Relaxed structures: Fm-3m BaO(100) on I-43m Ca4Al6O13(100)

5 cells of BaO(100) on 1 of Ca4Al6O13(100), with [031] along [001]; the film is strained by +0.7% and +0.7% in the plane and −0.2% along its normal. The learned potential PET-MAD placed the film on the substrate, for up to three pairs of terminations. DFT then relaxed up to 6 Å on each side of the interface, with the rest of the substrate held and the rest of the film rigid, and the same atoms of each slab alone.

The interface (30 Al, 35 Ba, 20 Ca and 100 O atoms), relaxed in r2SCAN+rVV10:
185
Lattice="8.7841 0 0 0 8.7841 0 0 0 53.76" pbc="T T F"
Ca 3.032 1.887 6.737
O 0.798 2.04 6.66
Al 0.293 3.564 7.23
O 1.289 4.854 7.662
O 4.991 1.2 7.757
O 7.483 3.464 7.819
Ca 7.353 1.173 7.859
O 5.714 5.687 8.319
O 3.197 3.094 8.484
Al 6.621 4.373 9.039
Al 2.229 4.425 9.066
Al 4.478 2.107 9.176
Al 4.611 6.43 9.332
O 8.444 0.33 9.508
O 3.149 5.717 9.833
O 5.654 3.172 9.916
O 7.582 5.138 10.297
O 3.624 1.178 10.398
O 1.282 3.696 10.362
O 5.221 7.58 10.42
Ca 1.317 1.418 10.507
Ca 7.533 7.421 10.526
Al 0.001 4.402 11.32
Al 4.389 8.777 11.411
Ca 5.776 3.036 12.179
Ca 2.992 5.713 12.184
O 8.02 3.184 12.32
O 0.766 5.644 12.298
O 5.582 0.815 12.383
O 3.183 7.943 12.366
O 1.229 1.229 12.768
O 7.555 7.555 12.768
Al 2.196 0 13.555
Al 6.588 0 13.555
Al 0 2.196 13.555
O 4.392 4.392 13.555
Al 0 6.588 13.555
O 7.555 1.229 14.342
O 1.229 7.555 14.342
O 3.163 0.787 14.784
O 0.787 3.163 14.784
O 7.997 5.621 14.784
O 5.621 7.997 14.784
Ca 3.043 3.043 14.905
Ca 5.742 5.742 14.905
Al 4.392 0 15.751
Al 0 4.392 15.751
Ca 7.434 1.349 16.598
Ca 1.349 7.434 16.598
O 5.179 1.229 16.718
O 7.555 3.605 16.718
O 1.229 5.179 16.718
O 3.605 7.555 16.718
O 3.163 3.163 17.16
O 5.621 5.621 17.16
O 0 0 17.947
Al 4.392 2.196 17.947
Al 2.196 4.392 17.947
Al 6.588 4.392 17.947
Al 4.392 6.588 17.947
O 5.621 3.163 18.734
O 3.163 5.621 18.734
O 3.605 1.229 19.177
O 1.229 3.605 19.177
O 7.555 5.179 19.177
O 5.179 7.555 19.177
Ca 1.349 1.349 19.297
Ca 7.434 7.434 19.297
Al 4.392 0 20.143
Al 0 4.392 20.143
Ca 5.742 3.043 20.99
Ca 3.043 5.742 20.99
O 5.621 0.787 21.11
O 7.997 3.163 21.11
O 0.787 5.621 21.11
O 3.163 7.997 21.11
O 1.229 1.229 21.552
O 7.555 7.555 21.552
Al 2.196 0 22.339
Al 6.588 0 22.339
Al 0 2.196 22.339
O 4.392 4.392 22.339
Al 0 6.588 22.339
O 7.555 1.229 23.126
O 1.229 7.555 23.126
O 3.212 0.805 23.529
Ca 2.987 3.036 23.642
O 0.738 3.179 23.589
O 7.99 5.641 23.582
O 5.638 7.972 23.579
Ca 5.765 5.712 23.79
Al 4.403 8.78 24.524
Al 8.666 4.355 24.565
Ca 1.247 7.301 25.32
Ca 7.49 1.329 25.402
O 3.584 7.472 25.39
O 7.329 3.647 25.451
O 5.132 1.18 25.597
O 1.001 5.074 25.677
O 3.142 3.335 25.88
O 5.636 5.713 26.209
O 0.296 0.129 26.285
Al 4.103 6.344 26.541
Al 4.21 2.219 26.7
Al 2.054 4.339 26.841
Al 6.557 4.343 26.876
O 2.869 5.769 27.548
O 5.408 3.204 27.554
Ca 1.328 0.917 28.014
O 3.621 1.195 27.999
O 1.4 3.42 28.167
O 7.619 4.734 28.215
O 7.971 1.802 28.573
Ca 5.814 1.312 28.702
Al 8.56 3.405 28.873
Ba 1.073 6.204 29.852
O 1.544 8.752 30.208
Ba 2.844 2.864 30.447
Ba 6.019 4.801 30.458
O 8.765 3.724 30.596
O 5.296 1.864 30.737
O 6.605 7.333 30.715
Ba 4.126 8.054 30.721
O 3.387 5.436 30.789
Ba 7.983 0.719 30.956
O 2.582 2.745 33.223
Ba 8.761 3.741 33.256
O 6.099 4.597 33.27
O 4.244 8.092 33.327
Ba 1.704 0.146 33.444
Ba 5.255 1.976 33.36
Ba 3.369 5.413 33.362
O 0.78 6.38 33.435
Ba 6.952 7.102 33.377
O 7.901 1.127 33.487
O 1.691 0.167 36.109
Ba 7.84 1.045 36.109
O 5.204 1.923 36.109
Ba 2.569 2.802 36.109
O 8.718 3.68 36.109
Ba 6.083 4.559 36.109
O 3.447 5.437 36.109
Ba 0.812 6.316 36.109
O 6.961 7.194 36.109
Ba 4.326 8.072 36.109
Ba 1.691 0.167 38.862
O 7.84 1.045 38.862
Ba 5.204 1.923 38.862
O 2.569 2.802 38.862
Ba 8.718 3.68 38.862
O 6.083 4.559 38.862
Ba 3.447 5.437 38.862
O 0.812 6.316 38.862
Ba 6.961 7.194 38.862
O 4.326 8.072 38.862
O 1.691 0.167 41.614
Ba 7.84 1.045 41.614
O 5.204 1.923 41.614
Ba 2.569 2.802 41.614
O 8.718 3.68 41.614
Ba 6.083 4.559 41.614
O 3.447 5.437 41.614
Ba 0.812 6.316 41.614
O 6.961 7.194 41.614
Ba 4.326 8.072 41.614
Ba 1.693 0.17 44.38
O 7.827 1.046 44.438
Ba 5.207 1.927 44.38
O 2.556 2.802 44.438
Ba 8.72 3.683 44.38
O 6.07 4.559 44.438
Ba 3.45 5.44 44.38
O 0.8 6.316 44.438
Ba 6.963 7.197 44.38
O 4.313 8.073 44.438
O 1.685 0.153 46.963
O 5.199 1.91 46.963
O 8.712 3.667 46.963
O 3.442 5.424 46.963
O 6.956 7.181 46.963
Ba 7.838 1.042 47.093
Ba 2.567 2.798 47.093
Ba 6.081 4.555 47.093
Ba 0.811 6.312 47.093
Ba 4.324 8.069 47.093

The strained slab of Fm-3m BaO(100) alone (35 Ba and 35 O atoms), relaxed in r2SCAN+rVV10:
70
Lattice="8.7841 0 0 0 8.7841 0 0 0 30.24" pbc="T T F"
Ba 7.84 1.046 6.896
Ba 2.566 2.806 6.897
Ba 6.082 4.561 6.896
Ba 0.813 6.318 6.895
Ba 4.329 8.074 6.895
O 1.688 0.162 7.028
O 5.208 1.92 7.028
O 8.723 3.678 7.028
O 3.449 5.435 7.028
O 6.959 7.191 7.028
O 7.84 1.049 9.531
O 2.57 2.807 9.53
O 6.084 4.563 9.53
O 0.813 6.32 9.531
O 4.326 8.077 9.53
Ba 1.692 0.172 9.607
Ba 5.203 1.929 9.607
Ba 8.716 3.685 9.608
Ba 3.447 5.443 9.608
Ba 6.962 7.2 9.608
O 1.695 0.173 12.374
Ba 7.844 1.052 12.374
O 5.209 1.93 12.374
Ba 2.573 2.809 12.374
O 8.722 3.687 12.374
Ba 6.087 4.566 12.374
O 3.452 5.444 12.374
Ba 0.817 6.322 12.374
O 6.965 7.201 12.374
Ba 4.33 8.079 12.374
Ba 1.695 0.173 15.127
O 7.844 1.052 15.127
Ba 5.209 1.93 15.127
O 2.573 2.809 15.127
Ba 8.722 3.687 15.127
O 6.087 4.566 15.127
Ba 3.452 5.444 15.127
O 0.817 6.322 15.127
Ba 6.965 7.201 15.127
O 4.33 8.079 15.127
O 1.695 0.173 17.879
Ba 7.844 1.052 17.879
O 5.209 1.93 17.879
Ba 2.573 2.809 17.879
O 8.722 3.687 17.879
Ba 6.087 4.566 17.879
O 3.452 5.444 17.879
Ba 0.817 6.322 17.879
O 6.965 7.201 17.879
Ba 4.33 8.079 17.879
Ba 1.697 0.177 20.645
Ba 5.211 1.933 20.645
Ba 8.724 3.69 20.645
Ba 3.454 5.447 20.645
Ba 6.968 7.204 20.645
O 7.831 1.052 20.703
O 2.561 2.809 20.703
O 6.074 4.566 20.703
O 0.804 6.323 20.703
O 4.317 8.08 20.703
O 1.69 0.16 23.228
O 5.203 1.917 23.228
O 8.717 3.674 23.228
O 3.446 5.431 23.228
O 6.96 7.187 23.228
Ba 7.842 1.048 23.359
Ba 2.572 2.805 23.359
Ba 6.085 4.562 23.359
Ba 0.815 6.319 23.359
Ba 4.329 8.076 23.359
